Relaxed structures: R-3m NaScO2(10-14) on I4/mmm Ba2ZrS4(001)

5 cells of NaScO2(10-14) on 4 of Ba2ZrS4(001), with [3-2-1-1] along [1-10]; the film is strained by −0.6% and −3.1% in the plane and +1.4% along its normal. The learned potential PET-MAD placed the film on the substrate, for up to three pairs of terminations. DFT then relaxed up to 6 Å on each side of the interface, with the rest of the substrate held and the rest of the film rigid, and the same atoms of each slab alone.

The interface (24 Ba, 40 Na, 80 O, 48 S, 40 Sc and 12 Zr atoms), relaxed in r2SCAN+rVV10:
244
Lattice="4.9585 4.9585 0 -9.917 9.917 0 0 0 53.76" pbc="T T F"
S -0.006 4.953 6.985
S 4.953 4.953 6.985
S -4.964 9.911 6.985
S -0.006 9.911 6.985
Ba -2.472 2.478 7.42
Ba -7.431 7.436 7.42
Ba -2.472 7.436 7.42
Ba -7.431 12.395 7.42
Zr -4.955 4.956 9.523
Zr 0.003 4.956 9.523
Zr -9.914 9.915 9.523
Zr -4.955 9.915 9.523
S 0.006 2.477 9.559
S -2.478 4.956 9.558
S 2.48 4.956 9.558
S -4.952 7.435 9.559
S 0.006 7.435 9.559
S -7.437 9.915 9.558
S -2.478 9.915 9.558
S -4.952 12.393 9.559
Ba -2.479 2.479 11.795
Ba 2.479 2.479 11.795
Ba -7.438 7.438 11.795
Ba -2.479 7.438 11.795
S 0 0 12.138
S -4.958 4.958 12.138
S 0 4.958 12.138
S -4.958 9.917 12.138
S -2.479 2.479 14.861
S 2.479 2.479 14.861
S -7.438 7.438 14.861
S -2.479 7.438 14.861
Ba 0 0 15.204
Ba -4.958 4.958 15.204
Ba 0 4.958 15.204
Ba -4.958 9.917 15.204
Zr -2.479 2.479 17.44
S 0 2.479 17.44
Zr 2.479 2.479 17.44
S -2.479 4.958 17.44
S 2.479 4.958 17.44
Zr -7.438 7.438 17.44
S -4.958 7.438 17.44
Zr -2.479 7.438 17.44
S 0 7.438 17.44
S -7.438 9.917 17.44
S -2.479 9.917 17.44
S -4.958 12.396 17.44
Ba 0 0 19.677
Ba -4.958 4.959 19.677
Ba 0 4.958 19.677
Ba -4.958 9.917 19.677
S -2.479 2.479 20.02
S 2.479 2.479 20.02
S -7.438 7.438 20.02
S -2.479 7.438 20.02
S 0 0 22.743
S -4.958 4.959 22.743
S 0 4.958 22.743
S -4.958 9.917 22.743
Ba -2.479 2.479 23.086
Ba 2.479 2.479 23.086
Ba -7.438 7.438 23.086
Ba -2.479 7.438 23.086
S -0.023 2.487 25.239
S -4.993 7.43 25.235
S -7.441 9.927 25.182
S 2.494 4.928 25.251
Zr -9.914 9.917 25.295
Zr -4.982 9.909 25.28
S -4.941 12.384 25.349
Zr 0.001 4.972 25.39
S -2.509 9.873 25.353
Zr -0.009 9.904 25.368
S -2.48 5.01 25.547
S 0.034 7.447 25.46
Ba 2.436 2.438 27.407
Ba -7.425 7.481 27.475
Ba -2.279 2.292 27.564
Ba -2.914 7.586 27.735
S -9.734 9.978 27.807
S 0.347 4.792 27.93
S -5.199 5.209 27.937
S -5.21 9.813 27.87
O 2.756 6.927 30.163
O -3.972 7.866 30.333
Na 0.099 1.011 30.43
Na -0.89 4.065 30.436
O 3.811 3.964 30.609
O -3.066 4.931 30.589
Sc -4.824 5.976 30.589
Na -2.858 10.002 30.575
Na -3.91 13.052 30.646
Sc 2.05 4.989 30.672
O -6.674 7.12 30.687
Sc -5.711 9.076 30.651
O 1.266 3.034 30.833
Na -1.881 6.922 30.83
Sc 1.091 8.02 30.805
O -7.589 10.062 30.836
O -4.971 10.966 30.775
O 0.238 6.089 30.941
O -0.751 8.982 30.889
Sc -6.715 11.981 30.918
O -4.936 6.006 32.721
O 2.019 4.999 32.763
O 1.063 7.975 32.834
O -5.886 8.938 32.756
Sc 1.138 3.052 32.946
Sc -6.76 7.035 32.868
Na -3.766 8.014 32.945
Sc -7.746 9.981 32.946
O -6.902 11.945 32.905
Na -1.774 2.061 32.975
Na -2.781 5.053 32.974
Sc 0.184 6.023 32.98
Sc -0.814 9.035 32.967
Na -4.741 10.983 33.041
Na -5.766 14.008 32.989
O 0.348 1.125 33.123
O -0.652 4.096 33.136
O -2.621 10.057 33.112
O -3.617 13.045 33.109
O -1.637 7.089 33.156
O 1.121 3.044 35.093
O 0.138 6.016 35.12
O -6.808 7.013 35.051
O -0.852 9.007 35.104
O -7.794 9.978 35.09
Na -4.673 6.082 35.236
Na -5.66 9.033 35.237
Sc -3.671 13.012 35.247
Sc 0.295 1.112 35.257
Sc -0.705 4.087 35.264
Na 2.27 5.071 35.254
Sc -1.692 7.067 35.264
Na 1.28 8.054 35.258
Sc -2.679 10.047 35.25
Na -6.661 12.02 35.261
O -1.536 2.152 35.403
O -2.527 5.127 35.403
O -3.519 8.102 35.403
O -4.511 11.077 35.403
O -5.503 14.052 35.403
O 0.208 1.103 37.395
O -0.783 4.079 37.395
O -1.775 7.054 37.395
O -2.767 10.029 37.395
O -3.759 13.004 37.395
Sc -1.617 2.136 37.544
Na 1.358 3.127 37.544
Sc -2.608 5.111 37.544
Na 0.366 6.102 37.544
Na -6.576 7.093 37.544
Sc -3.6 8.086 37.544
Na -0.626 9.077 37.544
Na -7.567 10.069 37.544
Sc -4.592 11.061 37.544
Sc -5.584 14.036 37.544
O 2.506 5.152 37.693
O -4.436 6.144 37.693
O 1.514 8.127 37.693
O -5.427 9.119 37.693
O -6.419 12.094 37.693
O -1.7 2.12 39.685
O -2.692 5.095 39.685
O -3.683 8.07 39.685
O -4.675 11.045 39.685
O -5.667 14.021 39.685
Na 0.441 1.168 39.834
Na -0.55 4.144 39.834
Sc 2.425 5.136 39.834
Sc -4.517 6.128 39.834
Na -1.542 7.119 39.834
Sc 1.433 8.111 39.834
Sc -5.508 9.103 39.834
Na -2.534 10.094 39.834
Sc -6.5 12.078 39.834
Na -3.526 13.069 39.834
O 1.589 3.193 39.983
O 0.598 6.168 39.983
O -6.344 7.16 39.983
O -0.394 9.144 39.983
O -7.336 10.135 39.983
O 2.342 5.12 41.974
O -4.6 6.112 41.974
O 1.35 8.095 41.974
O -5.592 9.087 41.974
O -6.583 12.062 41.974
Na -1.467 2.185 42.123
Sc 1.509 3.178 42.124
Na -2.459 5.16 42.123
Sc 0.517 6.153 42.124
Sc -6.425 7.144 42.124
Na -3.451 8.135 42.123
Sc -0.475 9.128 42.124
Sc -7.417 10.12 42.124
Na -4.442 11.11 42.123
Na -5.434 14.085 42.123
O 0.673 1.235 42.272
O -0.319 4.21 42.272
O -1.31 7.185 42.272
O -2.302 10.16 42.272
O -3.294 13.135 42.272
O 1.435 3.149 44.24
O 0.443 6.124 44.24
O -6.499 7.116 44.24
O -0.549 9.099 44.24
O -7.49 10.091 44.24
Sc 0.629 1.227 44.421
Sc -0.362 4.202 44.421
Na 2.568 5.182 44.385
Na -4.373 6.173 44.385
Sc -1.354 7.177 44.421
Na 1.577 8.157 44.385
Na -5.365 9.148 44.385
Sc -2.346 10.152 44.421
Na -6.357 12.123 44.385
Sc -3.337 13.127 44.421
O -1.235 2.259 44.538
O -2.226 5.234 44.538
O -3.218 8.209 44.538
O -4.21 11.184 44.538
O -5.201 14.159 44.538
O 0.496 1.182 46.526
O -0.495 4.157 46.526
O -1.487 7.132 46.526
O -2.479 10.107 46.526
O -3.471 13.082 46.526
Sc -1.389 2.208 46.569
Sc -2.381 5.183 46.569
Sc -3.372 8.158 46.569
Sc -4.364 11.133 46.569
Sc -5.356 14.108 46.569
Na 1.668 3.224 46.83
O -3.101 3.287 46.789
O 2.849 5.271 46.789
Na 0.677 6.199 46.83
O -4.093 6.262 46.789
Na -6.265 7.191 46.83
O -5.084 9.237 46.789
Na -0.315 9.175 46.83
Na -7.257 10.166 46.83
O -6.076 12.213 46.789

The strained slab of R-3m NaScO2(10-14) alone (40 Na, 80 O and 40 Sc atoms), relaxed in r2SCAN+rVV10:
160
Lattice="4.9585 4.9585 0 -9.917 9.917 0 0 0 30.24" pbc="T T F"
Na 0.109 1.05 6.972
Na -0.883 4.025 6.972
O 3.89 3.963 7.007
O -3.052 4.955 7.007
O 2.898 6.938 7.007
Na -1.875 7 6.972
O -4.044 7.93 7.007
Na -2.867 9.975 6.972
O -5.036 10.905 7.007
Na -3.858 12.95 6.972
Sc 2.171 5.043 7.229
Sc -4.771 6.035 7.229
Sc 1.179 8.018 7.229
Sc -5.763 9.01 7.229
Sc -6.755 11.985 7.229
O 1.28 3.093 7.269
O 0.289 6.068 7.269
O -6.653 7.06 7.269
O -0.703 9.043 7.269
O -7.645 10.035 7.269
O 2.022 4.993 9.258
O -4.92 5.985 9.258
O 1.031 7.968 9.258
O -5.911 8.96 9.258
O -6.903 11.935 9.258
Na -1.783 2.072 9.418
Sc 1.146 3.048 9.376
Na -2.775 5.047 9.418
Sc 0.155 6.024 9.376
Sc -6.787 7.015 9.376
Na -3.767 8.022 9.418
Sc -0.837 8.999 9.376
Sc -7.779 9.99 9.376
Na -4.758 10.997 9.418
Na -5.75 13.972 9.418
O 0.34 1.127 9.557
O -0.652 4.102 9.557
O -1.644 7.077 9.557
O -2.635 10.052 9.557
O -3.627 13.027 9.557
O 1.109 3.036 11.524
O 0.117 6.011 11.524
O -6.825 7.003 11.524
O -0.875 8.986 11.524
O -7.816 9.978 11.524
Sc 0.275 1.107 11.69
Sc -0.716 4.082 11.69
Na 2.252 5.069 11.678
Na -4.69 6.06 11.678
Sc -1.708 7.057 11.69
Na 1.261 8.044 11.678
Na -5.681 9.035 11.678
Sc -2.699 10.032 11.69
Na -6.673 12.01 11.678
Sc -3.691 13.007 11.69
O -1.554 2.143 11.831
O -2.546 5.118 11.831
O -3.538 8.093 11.831
O -4.529 11.068 11.831
O -5.521 14.043 11.831
O 0.19 1.095 13.823
O -0.802 4.07 13.823
O -1.794 7.045 13.823
O -2.785 10.02 13.823
O -3.777 12.995 13.823
Sc -1.635 2.127 13.972
Na 1.339 3.118 13.972
Sc -2.627 5.102 13.972
Na 0.348 6.093 13.972
Na -6.594 7.085 13.972
Sc -3.619 8.077 13.972
Na -0.644 9.068 13.972
Na -7.586 10.06 13.972
Sc -4.61 11.052 13.972
Sc -5.602 14.027 13.972
O 2.488 5.143 14.121
O -4.454 6.135 14.121
O 1.496 8.118 14.121
O -5.446 9.11 14.121
O -6.437 12.085 14.121
O -1.718 2.111 16.113
O -2.71 5.086 16.113
O -3.702 8.061 16.113
O -4.694 11.037 16.113
O -5.685 14.012 16.113
Na 0.423 1.159 16.262
Na -0.569 4.135 16.262
Sc 2.407 5.127 16.262
Sc -4.535 6.119 16.262
Na -1.561 7.11 16.262
Sc 1.415 8.102 16.262
Sc -5.527 9.094 16.262
Na -2.552 10.085 16.262
Sc -6.519 12.069 16.262
Na -3.544 13.06 16.262
O 1.571 3.184 16.41
O 0.579 6.16 16.41
O -6.362 7.151 16.41
O -0.412 9.135 16.41
O -7.354 10.126 16.41
O 2.323 5.111 18.402
O -4.619 6.103 18.402
O 1.332 8.086 18.402
O -5.61 9.078 18.402
O -6.602 12.053 18.402
Na -1.485 2.176 18.551
Sc 1.49 3.169 18.552
Na -2.477 5.151 18.551
Sc 0.498 6.144 18.552
Sc -6.443 7.136 18.552
Na -3.469 8.126 18.551
Sc -0.493 9.119 18.552
Sc -7.435 10.111 18.552
Na -4.461 11.101 18.551
Na -5.452 14.077 18.551
O 0.655 1.226 18.7
O -0.337 4.201 18.7
O -1.329 7.176 18.7
O -2.32 10.152 18.7
O -3.312 13.127 18.7
O 1.416 3.14 20.668
O 0.425 6.115 20.668
O -6.517 7.107 20.668
O -0.567 9.09 20.668
O -7.509 10.082 20.668
Sc 0.611 1.218 20.849
Sc -0.381 4.193 20.849
Na 2.55 5.173 20.813
Na -4.392 6.165 20.813
Sc -1.372 7.168 20.849
Na 1.558 8.148 20.813
Na -5.383 9.139 20.813
Sc -2.364 10.143 20.849
Na -6.375 12.115 20.813
Sc -3.356 13.118 20.849
O -1.253 2.25 20.966
O -2.245 5.225 20.966
O -3.236 8.2 20.966
O -4.228 11.175 20.966
O -5.22 14.15 20.966
O 0.478 1.173 22.954
Sc -1.407 2.199 22.997
O -0.514 4.148 22.954
Sc -2.399 5.174 22.997
O -1.506 7.123 22.954
Sc -3.391 8.149 22.997
O -2.497 10.098 22.954
Sc -4.383 11.124 22.997
O -3.489 13.073 22.954
Sc -5.374 14.099 22.997
O -3.12 3.278 23.217
O 2.831 5.262 23.217
O -4.111 6.253 23.217
O -5.103 9.229 23.217
O -6.095 12.204 23.217
Na 1.65 3.216 23.257
Na 0.658 6.191 23.257
Na -6.284 7.182 23.257
Na -0.333 9.166 23.257
Na -7.275 10.157 23.257
